Relaxed point defects in Sc2AsS (R-3m)

Each is one defect in a periodic cell, named by the atoms that it adds and removes. Nearby atoms may have rearranged, and its site needn't be the most stable one. Unless it was free, the lattice is the bulk crystal's, which may come from another functional.

One interstitial He atom (As13HeS13Sc26), relaxed in r2SCAN with the lattice free:
53
Lattice="-5.6978 -5.4827 6.178 -7.5971 2.1931 -6.178 1.8993 -7.6758 -6.178" pbc="T T T"
S -3.789 -6.562 -9.293
S -7.596 -6.431 -9.292
S -5.694 -3.262 -9.296
Sc -1.895 -5.46 -7.769
Sc -5.685 -5.445 -7.758
Sc -7.598 -2.173 -7.757
Sc -7.596 -8.755 -7.655
As -9.504 -7.654 -6.206
As -5.688 -7.653 -6.206
As -1.893 -7.643 -6.209
As -7.584 -4.369 -6.206
As -3.782 -4.373 -6.215
As -5.686 -1.092 -6.209
Sc -5.699 -9.853 -4.652
Sc -9.495 -9.849 -4.652
Sc -7.594 -6.564 -4.652
Sc -0.001 -6.515 -4.662
Sc -9.498 -3.35 -4.683
Sc -5.654 -3.294 -4.662
Sc -1.898 -3.273 -4.657
Sc -7.527 0.053 -4.683
Sc -3.795 -6.557 -4.649
He -9.495 -1.079 -3.527
S -7.596 -8.755 -3.124
S -3.802 -8.748 -3.115
S -9.499 -5.473 -3.115
S -5.689 -5.473 -3.118
S -1.9 -5.454 -3.112
S -7.483 -2.242 -3.114
S -3.786 -2.18 -3.112
Sc -3.821 -10.948 -1.58
Sc -9.491 -7.664 -1.591
Sc -5.703 -7.659 -1.591
Sc -1.906 -7.644 -1.572
Sc -11.403 -4.383 -1.572
Sc -7.584 -4.389 -1.58
Sc -3.794 -4.368 -1.579
Sc -5.68 -1.08 -1.572
Sc -1.899 -1.083 -1.579
As -3.803 -13.131 -0.028
As -5.7 -9.837 -0.037
As -7.607 -6.573 -0.037
As -3.814 -6.565 -0.032
As -9.495 -3.283 -0.028
As -5.702 -3.283 -0.028
As -1.898 -3.273 -0.009
Sc -3.803 -8.756 1.528
Sc -9.492 -5.47 1.528
Sc -5.736 -5.491 1.516
Sc -3.863 -2.134 1.495
S -5.706 -7.666 3.066
S -7.606 -4.372 3.06
S -3.911 -4.434 3.064

One interstitial H atom (As16HS16Sc32), relaxed in r2SCAN with the lattice free:
65
Lattice="-7.5763 -4.3742 -6.1723 0 -8.7484 6.1723 -7.5763 4.3742 6.1723" pbc="T T T"
As -7.583 -4.397 -6.14
Sc -7.583 -6.548 -4.443
S -7.583 -2.206 -3.095
H -7.583 -6.548 -2.405
Sc -9.338 -7.562 -1.627
Sc -5.828 -7.562 -1.627
Sc -7.583 -4.522 -1.627
As -5.698 -9.793 -0.041
As -3.83 -6.559 -0.041
As -9.45 -3.294 -0.041
As -5.716 -3.294 -0.041
As -13.296 -3.25 0.033
As -1.869 -3.25 0.033
As -7.583 -6.548 0.128
Sc -3.8 -8.732 1.529
Sc -11.335 -2.174 1.51
Sc -7.583 -2.181 1.529
Sc -3.83 -2.174 1.51
Sc -7.583 -8.767 1.568
Sc -9.504 -5.439 1.568
Sc -5.662 -5.439 1.568
S -13.101 -0.986 3.032
S -2.064 -0.986 3.032
S -9.482 -7.645 3.082
S -5.683 -7.645 3.082
S -7.583 -4.355 3.082
S -11.399 -4.345 3.078
S -3.767 -4.345 3.078
S -9.458 -1.076 3.07
S -5.707 -1.076 3.07
Sc -9.476 -9.838 4.607
Sc -5.69 -9.838 4.607
Sc -1.896 -9.832 4.623
Sc -11.378 -6.543 4.607
Sc -7.583 -6.548 4.609
Sc -3.787 -6.543 4.607
Sc -9.486 -3.264 4.607
Sc -5.68 -3.264 4.607
Sc -11.325 0.04 4.631
Sc -7.583 0.018 4.623
Sc -3.841 0.04 4.631
As -11.36 -8.729 6.148
As -3.806 -8.729 6.148
As -1.892 -5.419 6.131
As -7.583 -2.187 6.148
As -3.759 -2.185 6.131
As -7.583 -8.742 6.153
As -9.482 -5.452 6.153
As -5.683 -5.452 6.153
Sc -13.247 -7.611 7.682
Sc -9.469 -7.638 7.707
Sc -5.697 -7.638 7.707
Sc -1.919 -7.611 7.682
Sc -7.583 -4.37 7.707
Sc -3.789 -4.358 7.701
Sc -9.494 -1.112 7.682
Sc -5.671 -1.112 7.682
S -11.357 -6.535 9.243
S -3.808 -6.535 9.243
S -9.482 -3.286 9.243
S -5.684 -3.286 9.243
S -7.583 -0.176 9.204
S -7.583 -6.548 9.255
Sc -5.693 -5.458 10.795
Sc -7.583 -2.228 10.803

One interstitial N atom (As16NS16Sc32), relaxed in r2SCAN with the lattice free:
65
Lattice="-7.6014 -4.3887 -6.1947 0 -8.7773 6.1947 -7.6014 4.3887 6.1947" pbc="T T T"
Sc -5.711 -3.3 -4.643
S -7.638 -2.216 -3.114
S -9.197 -5.66 -3.011
Sc -9.468 -7.726 -1.519
Sc -7.544 -4.394 -1.519
Sc -3.799 -4.381 -1.55
As -9.537 -3.313 -0.066
As -5.707 -9.879 0.005
As -7.576 -6.596 0.016
As -3.799 -6.573 0.005
As -5.664 -3.259 0.031
As -1.933 -3.259 0.031
As -7.554 0.014 0.031
As -0.043 0.014 0.031
Sc -11.4 -8.7 1.514
Sc -9.504 -5.483 1.529
Sc -15.134 -2.233 1.514
Sc -11.4 -2.199 1.529
Sc -7.666 -2.233 1.514
Sc -7.613 -8.783 1.551
Sc -5.701 -5.471 1.551
Sc -1.896 -5.471 1.551
Sc -3.799 -1.928 1.637
Sc -5.468 0.964 1.637
Sc -2.129 0.964 1.637
Sc -9.488 1.088 1.551
N -3.799 0 2.351
S -5.713 -7.672 3.066
S -13.31 -7.641 3.097
S -9.49 -7.641 3.097
S -15.172 -4.416 3.097
S -11.4 -4.389 3.081
S -7.629 -4.416 3.097
S -3.799 -4.344 3.081
S -13.262 -1.108 3.097
S -9.538 -1.108 3.097
S -7.561 2.172 3.081
S -11.4 -10.622 3.184
S -6.002 -1.272 3.184
Sc -3.799 0 4.403
Sc -5.742 -9.899 4.595
Sc -11.4 -6.555 4.643
Sc -7.593 -6.587 4.645
Sc -0.005 -6.587 4.645
Sc -3.799 -6.534 4.595
Sc -13.276 -3.305 4.643
Sc -9.524 -3.305 4.643
Sc -13.324 -9.824 4.676
Sc -9.476 -9.824 4.676
Sc -5.731 -3.337 4.676
Sc -7.655 -0.005 4.676
As -3.799 -8.777 5.883
As -3.799 -2.151 6.129
As -5.662 1.076 6.129
As -11.4 -8.75 6.211
As -9.492 -5.49 6.199
As -5.688 -5.532 6.226
As -1.909 -5.532 6.226
As -7.623 -2.208 6.211
Sc -11.4 -4.389 7.727
Sc -7.586 -4.394 7.746
Sc -5.695 -1.094 7.724
S -11.4 -6.599 9.26
S -9.486 -3.283 9.26
Sc -9.457 -5.51 10.79

One interstitial O atom (As16OS16Sc32), relaxed in r2SCAN with the lattice free:
65
Lattice="-7.594 -4.3844 -6.1897 0 -8.7688 6.1897 -7.594 4.3844 6.1897" pbc="T T T"
Sc -5.705 -3.299 -4.632
S -7.635 -2.219 -3.106
S -9.206 -5.647 -3.011
Sc -9.463 -7.724 -1.511
Sc -7.536 -4.387 -1.511
Sc -3.795 -4.378 -1.543
As -9.528 -3.312 -0.054
As -5.703 -9.872 0.012
As -7.572 -6.591 0.022
As -3.795 -6.569 0.012
As -5.655 -3.255 0.041
As -1.935 -3.255 0.041
As -7.542 0.013 0.041
As -0.049 0.013 0.041
Sc -11.389 -8.692 1.52
Sc -9.494 -5.481 1.54
Sc -15.118 -2.234 1.52
Sc -11.389 -2.197 1.54
Sc -7.661 -2.234 1.52
Sc -7.606 -8.777 1.558
Sc -5.696 -5.469 1.558
Sc -1.895 -5.469 1.558
Sc -3.795 -1.952 1.634
Sc -5.484 0.972 1.634
Sc -2.107 0.972 1.634
Sc -9.48 1.085 1.558
O -3.795 -0.002 2.403
S -5.706 -7.668 3.073
S -13.296 -7.64 3.102
S -9.483 -7.64 3.102
S -15.16 -4.411 3.102
S -11.389 -4.387 3.087
S -7.619 -4.411 3.102
S -3.795 -4.337 3.084
S -13.253 -1.108 3.102
S -9.525 -1.108 3.102
S -11.389 2.176 3.073
S -7.55 2.165 3.084
S -11.389 -10.635 3.179
S -5.979 -1.263 3.179
Sc -3.795 -0.002 4.465
Sc -5.741 -9.894 4.592
Sc -11.389 -6.556 4.646
Sc -7.585 -6.583 4.647
Sc -0.006 -6.583 4.647
Sc -3.795 -6.525 4.592
Sc -13.268 -3.302 4.646
Sc -9.511 -3.302 4.646
Sc -13.316 -9.818 4.679
Sc -9.463 -9.818 4.679
Sc -5.722 -3.339 4.679
Sc -7.649 -0.002 4.679
As -3.795 -8.771 5.908
As -3.795 -2.152 6.135
As -5.657 1.073 6.135
As -11.389 -8.747 6.211
As -9.482 -5.488 6.201
As -5.682 -5.534 6.231
As -1.909 -5.534 6.231
As -7.613 -2.206 6.211
Sc -11.389 -4.387 7.734
Sc -7.579 -4.392 7.748
Sc -5.691 -1.097 7.73
S -9.479 -3.284 9.263
Sc -9.444 -5.51 10.781

One interstitial B atom (As16BS16Sc32), relaxed in r2SCAN with the lattice free:
65
Lattice="-7.5345 -4.35 -6.2417 0 -8.7001 6.2416 -7.5345 4.35 6.2417" pbc="T T T"
Sc -5.701 -3.293 -4.667
Sc -7.606 -6.485 -4.534
Sc -9.418 -3.347 -4.534
S -7.545 -8.69 -3.086
S -5.666 -5.435 -3.086
S -11.297 -2.192 -3.086
S -7.538 -2.192 -3.086
S -9.418 -5.439 -2.873
Sc -3.786 -4.332 -1.588
Sc -5.643 -1.115 -1.588
Sc -9.418 -7.644 -1.477
Sc -5.657 -7.61 -1.531
Sc -11.327 -4.337 -1.477
Sc -7.508 -4.337 -1.477
Sc -9.418 -1.097 -1.531
As -1.883 -3.155 -0.062
As -3.673 -0.056 -0.062
As -0.094 -0.056 -0.062
As -5.681 -9.818 -0.005
As -3.757 -6.486 -0.005
As -11.342 -0.014 -0.005
As -7.494 -0.014 -0.005
As -9.418 -9.851 0.054
As -11.31 -6.532 0.06
As -7.525 -6.532 0.06
As -9.418 -3.254 0.06
As -13.238 -3.233 0.054
As -5.597 -3.233 0.054
B -1.883 -1.089 0.295
Sc -9.418 1.056 1.515
Sc -11.297 -8.722 1.59
Sc -7.538 -8.722 1.59
Sc -13.201 -5.425 1.59
Sc -9.418 -5.439 1.607
Sc -5.634 -5.425 1.59
Sc -1.883 -5.381 1.575
Sc -11.321 -2.17 1.59
Sc -7.514 -2.17 1.59
Sc -5.6 1.057 1.575
Sc -3.695 -2.135 1.708
S -9.418 -7.628 3.144
S -5.639 -7.621 3.121
S -11.313 -4.345 3.144
S -7.522 -4.345 3.144
S -9.418 -1.076 3.121
S -3.755 -4.34 3.156
S -5.635 -1.085 3.156
Sc -11.317 -6.536 4.675
Sc -7.518 -6.536 4.675
Sc -3.74 -6.52 4.654
Sc -0.026 -6.52 4.654
Sc -5.644 -3.26 4.71
Sc -9.418 -3.246 4.675
Sc -7.515 0.018 4.654
Sc -5.658 3.235 4.654
As -5.62 -5.468 6.237
As -9.418 -5.439 6.222
As -7.544 -2.136 6.237
Sc -11.327 -4.337 7.757
Sc -7.508 -4.337 7.757
S -11.354 -6.557 9.265
S -7.481 -6.557 9.265
S -9.418 -3.203 9.265
S -5.662 -3.271 9.363
Sc -9.418 -5.439 10.499

One interstitial C atom (As16CS16Sc32), relaxed in r2SCAN with the lattice free:
65
Lattice="-7.6121 -4.3949 -6.1576 0 -8.7897 6.1576 -7.6121 4.3949 6.1576" pbc="T T T"
Sc -7.617 -6.556 -4.573
Sc -9.483 -3.324 -4.573
Sc -5.751 -3.324 -4.573
C -7.617 -4.401 -4.324
S -3.819 -2.208 -3.077
Sc -7.617 -4.401 -2.063
Sc -1.949 -1.128 -1.565
As -7.617 -6.519 -0.106
As -9.452 -3.342 -0.106
As -5.783 -3.342 -0.106
As -5.709 -9.901 0.015
As -1.9 -3.304 0.015
As -11.426 0.002 0.015
As -3.808 0.002 0.015
Sc -7.617 -8.712 1.495
Sc -9.508 -5.492 1.505
Sc -5.727 -5.492 1.505
Sc -11.351 -2.245 1.495
Sc -7.617 -2.218 1.505
Sc -3.883 -2.245 1.495
Sc -11.431 -8.788 1.559
Sc -3.803 -8.788 1.559
Sc -13.323 -5.51 1.559
Sc -1.911 -5.51 1.559
Sc -9.509 1.095 1.558
Sc -5.725 1.095 1.558
S -7.617 -10.698 3.133
S -13.323 -7.695 3.091
S -9.521 -7.658 3.07
S -5.713 -7.658 3.07
S -1.911 -7.695 3.091
S -11.39 -4.421 3.07
S -7.617 -4.401 3.056
S -3.845 -4.421 3.07
S -0.005 -4.392 3.081
S -13.071 -1.253 3.133
S -2.164 -1.253 3.133
S -9.486 -1.123 3.07
S -5.749 -1.123 3.07
S -7.617 2.188 3.091
S -3.804 2.187 3.081
Sc -9.527 -9.855 4.636
Sc -5.707 -9.855 4.636
Sc -11.418 -6.595 4.612
Sc -7.617 -6.572 4.614
Sc -3.817 -6.595 4.612
Sc -0.005 -6.551 4.593
Sc -13.295 -3.328 4.636
Sc -9.498 -3.315 4.614
Sc -5.737 -3.315 4.614
Sc -1.939 -3.328 4.636
Sc -11.386 -0.02 4.636
Sc -7.617 -0.013 4.612
Sc -3.849 -0.02 4.636
Sc -5.674 3.267 4.593
As -7.617 -8.769 6.17
As -9.519 -5.499 6.17
As -5.716 -5.499 6.17
As -1.914 -5.506 6.173
As -11.4 -2.217 6.17
As -7.617 -2.205 6.17
As -3.834 -2.217 6.17
As -5.723 1.091 6.173
Sc -7.617 -4.401 7.719
As -7.617 -4.401 12.206
